Relaxed structures: R-3c Al2O3(01-12) on Fm-3m PbTe(110)

4 cells of Al2O3(01-12) on 3 of PbTe(110), with [2-1-10] along [1-10]; the film is strained by −3.1% and −4.6% in the plane and +3.5% along its normal. The learned potential PET-MAD placed the film on the substrate, for up to three pairs of terminations. DFT then relaxed up to 6 Å on each side of the interface, with the rest of the substrate held and the rest of the film rigid, and the same atoms of each slab alone.

The interface (80 Al, 120 O, 30 Pb and 30 Te atoms), relaxed in r2SCAN+rVV10:
260
Lattice="4.6017 0 0 0 19.5233 0 0 0 53.76" pbc="T T F"
Te 2.298 6.439 7.108
Te 2.298 12.946 7.108
Te 2.298 19.454 7.108
Pb 2.299 3.416 7.285
Pb 2.299 9.924 7.285
Pb 2.299 16.432 7.285
Pb 0 -0.002 9.216
Pb 0 6.506 9.216
Pb 0 13.014 9.216
Te 4.599 3.228 9.338
Te 4.599 9.736 9.338
Te 4.599 16.244 9.338
Te 2.301 0 11.749
Pb 2.301 3.254 11.749
Te 2.301 6.508 11.749
Pb 2.301 9.762 11.749
Te 2.301 13.015 11.749
Pb 2.301 16.269 11.749
Pb 0 0 14.05
Te 0 3.254 14.05
Pb 0 6.508 14.05
Te 0 9.762 14.05
Pb 0 13.015 14.05
Te 0 16.269 14.05
Te 2.301 0 16.351
Pb 2.301 3.254 16.351
Te 2.301 6.508 16.351
Pb 2.301 9.762 16.351
Te 2.301 13.015 16.351
Pb 2.301 16.269 16.351
Pb 0 0 18.652
Te 0 3.254 18.652
Pb 0 6.508 18.652
Te 0 9.762 18.652
Pb 0 13.015 18.652
Te 0 16.269 18.652
Te 2.301 0 20.953
Pb 2.301 3.254 20.953
Te 2.301 6.508 20.953
Pb 2.301 9.762 20.953
Te 2.301 13.015 20.953
Pb 2.301 16.269 20.953
Pb 0 0 23.254
Te 0 3.254 23.254
Pb 0 6.508 23.254
Te 0 9.762 23.254
Pb 0 13.015 23.254
Te 0 16.269 23.254
Pb 2.296 16.192 25.632
Pb 2.355 3.263 25.658
Te 2.249 6.455 25.658
Pb 2.22 9.73 25.733
Te 2.476 12.954 25.701
Te 2.209 19.463 25.663
Pb 4.524 0.118 27.713
Te 0.019 3.2 27.761
Te 4.446 9.644 27.827
Te 0.089 16.231 27.756
Pb 4.243 6.568 27.868
Pb 0.601 13.258 27.987
O 2.765 6.926 29.974
O 1.833 14.216 30.023
O 1.92 4.466 30.139
O 2.688 11.789 30.111
O 1.844 19.111 30.077
O 2.755 1.989 30.179
O 1.862 9.328 30.225
O 2.708 16.665 30.192
Al 3.437 3.621 30.389
Al 1.161 15.88 30.372
Al 1.312 6.074 30.542
Al 3.401 8.562 30.453
Al 1.216 10.934 30.54
Al 1.265 1.204 30.585
Al 3.296 13.39 30.57
Al 3.315 18.279 30.579
O 4.378 5.053 31.111
O 0.28 7.477 31.116
O 0.231 12.371 31.138
O 4.31 14.794 31.116
O 4.335 0.162 31.158
O 0.284 2.602 31.169
O 4.34 9.93 31.208
O 0.228 17.251 31.169
Al 3.468 1.58 31.945
Al 1.185 3.982 31.917
Al 1.165 8.86 31.942
Al 3.417 16.179 31.921
Al 3.532 6.423 31.957
Al 3.45 11.297 31.961
Al 1.081 13.772 31.953
Al 1.096 18.615 31.971
O 1.89 5.722 32.325
O 2.777 8.111 32.321
O 2.714 13.03 32.335
O 1.817 15.438 32.323
O 1.853 0.805 32.353
O 2.775 3.269 32.357
O 1.845 10.596 32.37
O 2.719 17.912 32.361
O 4.158 1.61 33.683
O 0.464 4.06 33.662
O 4.181 6.492 33.676
O 0.455 8.927 33.679
O 4.146 11.382 33.681
O 0.421 13.814 33.676
O 4.135 16.249 33.667
O 0.432 18.694 33.69
Al 1.157 0.872 34.05
Al 3.456 3.314 34.036
Al 1.177 5.743 34.034
Al 3.447 8.188 34.032
Al 1.149 10.629 34.049
Al 3.426 13.072 34.046
Al 1.145 15.515 34.029
Al 3.433 17.947 34.046
O 2.04 2.254 34.812
O 2.57 4.696 34.807
O 2.046 7.134 34.803
O 2.565 9.573 34.806
O 2.032 12.016 34.81
O 2.551 14.456 34.805
O 2.03 16.892 34.807
O 2.558 19.334 34.813
Al 3.438 1.197 35.569
Al 1.159 3.637 35.568
Al 3.438 6.078 35.569
Al 1.159 8.518 35.568
Al 3.438 10.958 35.569
Al 1.159 13.399 35.568
Al 3.438 15.839 35.569
Al 1.159 18.279 35.568
O 0.447 0.458 35.911
O 4.151 2.897 35.912
O 0.447 5.338 35.911
O 4.151 7.778 35.912
O 0.447 10.219 35.911
O 4.151 12.659 35.912
O 0.447 15.1 35.911
O 4.151 17.54 35.912
O 2.746 1.268 37.286
O 1.851 3.71 37.285
O 2.746 6.149 37.286
O 1.851 8.591 37.285
O 2.746 11.03 37.286
O 1.851 13.472 37.285
O 2.746 15.911 37.286
O 1.851 18.353 37.285
Al 1.137 0.529 37.628
Al 3.459 2.97 37.628
Al 1.137 5.41 37.628
Al 3.459 7.85 37.628
Al 1.137 10.291 37.628
Al 3.459 12.731 37.628
Al 1.137 15.171 37.628
Al 3.459 17.612 37.628
O 0.259 1.915 38.395
O 4.338 4.355 38.394
O 0.259 6.796 38.395
O 4.338 9.236 38.394
O 0.259 11.677 38.395
O 4.338 14.117 38.394
O 0.259 16.558 38.395
O 4.338 18.998 38.394
Al 3.459 0.86 39.16
Al 1.138 3.301 39.161
Al 3.459 5.741 39.16
Al 1.138 8.182 39.161
Al 3.459 10.622 39.16
Al 1.138 13.062 39.161
Al 3.459 15.503 39.16
Al 1.138 17.943 39.161
O 1.85 0.121 39.504
O 2.748 2.562 39.503
O 1.85 5.001 39.504
O 2.748 7.442 39.503
O 1.85 9.882 39.504
O 2.748 12.323 39.503
O 1.85 14.763 39.504
O 2.748 17.204 39.503
O 4.152 0.933 40.877
O 0.445 3.372 40.878
O 4.152 5.814 40.877
O 0.445 8.253 40.878
O 4.152 10.695 40.877
O 0.445 13.134 40.878
O 4.152 15.576 40.877
O 0.445 18.015 40.878
Al 1.158 0.193 41.22
Al 3.438 2.633 41.22
Al 1.158 5.074 41.22
Al 3.438 7.514 41.22
Al 1.158 9.954 41.22
Al 3.438 12.395 41.22
Al 1.158 14.835 41.22
Al 3.438 17.276 41.22
O 2.037 1.579 41.986
O 2.56 4.019 41.987
O 2.037 6.46 41.986
O 2.56 8.9 41.987
O 2.037 11.34 41.986
O 2.56 13.781 41.987
O 2.037 16.221 41.986
O 2.56 18.662 41.987
Al 3.441 0.523 42.752
Al 1.156 2.964 42.753
Al 3.441 5.404 42.752
Al 1.156 7.845 42.753
Al 3.441 10.285 42.752
Al 1.156 12.726 42.753
Al 3.441 15.165 42.752
Al 1.156 17.606 42.753
O 4.155 2.219 43.114
O 0.443 4.662 43.114
O 4.155 7.1 43.114
O 0.443 9.543 43.114
O 4.155 11.981 43.114
O 0.443 14.424 43.114
O 4.155 16.861 43.114
O 0.443 19.305 43.114
O 2.748 0.567 44.44
O 1.851 3.007 44.44
O 2.748 5.448 44.44
O 1.851 7.888 44.44
O 2.748 10.329 44.44
O 1.851 12.769 44.44
O 2.748 15.21 44.44
O 1.851 17.65 44.44
Al 3.473 2.287 44.853
Al 1.126 4.727 44.853
Al 3.473 7.167 44.853
Al 1.126 9.608 44.853
Al 3.473 12.048 44.853
Al 1.126 14.488 44.853
Al 3.473 16.929 44.853
Al 1.126 19.369 44.853
O 0.261 1.229 45.655
O 4.339 3.67 45.654
O 0.261 6.11 45.655
O 4.339 8.55 45.654
O 0.261 10.991 45.655
O 4.339 13.431 45.654
O 0.261 15.872 45.655
O 4.339 18.312 45.654
Al 3.332 0.193 46.238
Al 1.268 2.632 46.238
Al 3.332 5.073 46.238
Al 1.268 7.513 46.238
Al 3.332 9.954 46.238
Al 1.268 12.394 46.238
Al 3.332 14.835 46.238
Al 1.268 17.275 46.238
O 2.746 1.807 46.657
O 1.855 4.247 46.658
O 2.746 6.688 46.657
O 1.855 9.128 46.658
O 2.746 11.569 46.657
O 1.855 14.009 46.658
O 2.746 16.449 46.657
O 1.855 18.89 46.658

The strained slab of R-3c Al2O3(01-12) alone (80 Al and 120 O atoms), relaxed in r2SCAN+rVV10:
200
Lattice="4.6017 0 0 0 19.5233 0 0 0 30.24" pbc="T T F"
O 2.743 2.021 6.86
O 1.851 4.461 6.86
O 2.744 6.901 6.86
O 1.851 9.342 6.86
O 2.744 11.782 6.86
O 1.851 14.223 6.86
O 2.744 16.663 6.86
O 1.851 19.104 6.86
Al 1.263 1.199 7.272
Al 3.332 3.639 7.272
Al 1.263 6.08 7.272
Al 3.332 8.52 7.272
Al 1.263 10.961 7.272
Al 3.332 13.401 7.272
Al 1.263 15.841 7.272
Al 3.332 18.282 7.272
O 4.337 0.162 7.863
O 0.258 2.603 7.863
O 4.337 5.043 7.863
O 0.258 7.484 7.863
O 4.337 9.924 7.863
O 0.258 12.364 7.863
O 4.337 14.805 7.863
O 0.258 17.245 7.863
Al 3.468 1.547 8.657
Al 1.127 3.988 8.657
Al 3.468 6.428 8.657
Al 1.127 8.869 8.657
Al 3.468 11.309 8.657
Al 1.127 13.749 8.657
Al 3.468 16.19 8.657
Al 1.127 18.63 8.657
O 1.849 0.825 9.072
O 2.746 3.266 9.072
O 1.849 5.706 9.072
O 2.746 8.146 9.072
O 1.849 10.587 9.072
O 2.746 13.027 9.072
O 1.849 15.468 9.072
O 2.746 17.908 9.072
O 4.153 1.611 10.395
O 0.442 4.051 10.395
O 4.153 6.492 10.395
O 0.442 8.932 10.395
O 4.153 11.373 10.395
O 0.442 13.813 10.395
O 4.153 16.254 10.395
O 0.442 18.694 10.395
Al 1.154 0.868 10.764
Al 3.441 3.308 10.764
Al 1.154 5.749 10.764
Al 3.441 8.189 10.764
Al 1.154 10.63 10.764
Al 3.441 13.07 10.764
Al 1.154 15.511 10.764
Al 3.441 17.951 10.764
O 2.035 2.252 11.53
O 2.559 4.693 11.53
O 2.035 7.133 11.53
O 2.559 9.574 11.53
O 2.035 12.014 11.53
O 2.56 14.454 11.53
O 2.035 16.895 11.53
O 2.559 19.335 11.53
Al 3.437 1.197 12.289
Al 1.157 3.637 12.288
Al 3.437 6.077 12.289
Al 1.157 8.518 12.288
Al 3.437 10.958 12.289
Al 1.157 13.399 12.288
Al 3.437 15.839 12.289
Al 1.157 18.279 12.288
O 0.445 0.458 12.631
O 4.149 2.897 12.631
O 0.445 5.338 12.631
O 4.149 7.778 12.631
O 0.445 10.219 12.631
O 4.149 12.659 12.631
O 0.445 15.1 12.631
O 4.149 17.54 12.631
O 2.744 1.268 14.006
O 1.85 3.71 14.004
O 2.744 6.149 14.006
O 1.85 8.591 14.004
O 2.744 11.03 14.006
O 1.85 13.472 14.004
O 2.744 15.911 14.006
O 1.85 18.352 14.004
Al 1.136 0.529 14.348
Al 3.457 2.969 14.347
Al 1.136 5.41 14.348
Al 3.457 7.85 14.347
Al 1.136 10.291 14.348
Al 3.457 12.731 14.347
Al 1.136 15.171 14.348
Al 3.457 17.612 14.347
O 0.258 1.915 15.114
O 4.336 4.355 15.114
O 0.258 6.796 15.114
O 4.336 9.236 15.114
O 0.258 11.677 15.114
O 4.336 14.117 15.114
O 0.258 16.557 15.114
O 4.336 18.998 15.114
Al 3.458 0.86 15.88
Al 1.136 3.301 15.881
Al 3.458 5.741 15.88
Al 1.136 8.182 15.881
Al 3.458 10.622 15.88
Al 1.136 13.062 15.881
Al 3.458 15.503 15.88
Al 1.136 17.943 15.881
O 1.849 0.12 16.223
O 2.746 2.562 16.223
O 1.849 5.001 16.223
O 2.746 7.442 16.223
O 1.849 9.882 16.223
O 2.746 12.323 16.223
O 1.849 14.763 16.223
O 2.746 17.204 16.223
O 4.15 0.933 17.596
O 0.444 3.372 17.598
O 4.15 5.814 17.596
O 0.444 8.253 17.598
O 4.15 10.695 17.596
O 0.444 13.134 17.598
O 4.15 15.576 17.596
O 0.444 18.015 17.598
Al 1.157 0.193 17.939
Al 3.437 2.633 17.94
Al 1.157 5.074 17.939
Al 3.437 7.514 17.94
Al 1.157 9.954 17.939
Al 3.437 12.395 17.94
Al 1.157 14.835 17.939
Al 3.437 17.276 17.94
O 2.035 1.579 18.705
O 2.559 4.019 18.706
O 2.035 6.459 18.705
O 2.559 8.9 18.706
O 2.035 11.34 18.705
O 2.559 13.781 18.706
O 2.035 16.221 18.705
O 2.559 18.662 18.706
Al 3.439 0.523 19.472
Al 1.154 2.964 19.472
Al 3.439 5.404 19.472
Al 1.154 7.845 19.472
Al 3.439 10.285 19.472
Al 1.154 12.725 19.472
Al 3.439 15.165 19.472
Al 1.154 17.606 19.472
O 4.153 2.219 19.834
O 0.442 4.662 19.834
O 4.153 7.1 19.834
O 0.442 9.543 19.834
O 4.153 11.981 19.834
O 0.442 14.424 19.834
O 4.153 16.861 19.834
O 0.442 19.304 19.834
O 2.747 0.567 21.16
O 1.85 3.007 21.16
O 2.747 5.448 21.16
O 1.85 7.888 21.16
O 2.747 10.329 21.16
O 1.85 12.769 21.16
O 2.747 15.21 21.16
O 1.85 17.65 21.16
Al 3.471 2.287 21.573
Al 1.125 4.727 21.573
Al 3.471 7.167 21.573
Al 1.125 9.607 21.573
Al 3.471 12.048 21.573
Al 1.125 14.488 21.573
Al 3.471 16.929 21.573
Al 1.125 19.369 21.573
O 0.26 1.229 22.375
O 4.337 3.67 22.374
O 0.26 6.11 22.375
O 4.337 8.55 22.374
O 0.26 10.991 22.375
O 4.337 13.431 22.374
O 0.26 15.872 22.375
O 4.337 18.312 22.374
Al 3.331 0.192 22.958
Al 1.267 2.632 22.958
Al 3.331 5.073 22.958
Al 1.267 7.513 22.958
Al 3.331 9.954 22.958
Al 1.267 12.394 22.958
Al 3.331 14.835 22.958
Al 1.267 17.275 22.958
O 2.745 1.807 23.377
O 1.853 4.247 23.378
O 2.745 6.688 23.377
O 1.853 9.128 23.378
O 2.745 11.569 23.377
O 1.853 14.009 23.378
O 2.745 16.449 23.377
O 1.853 18.89 23.378
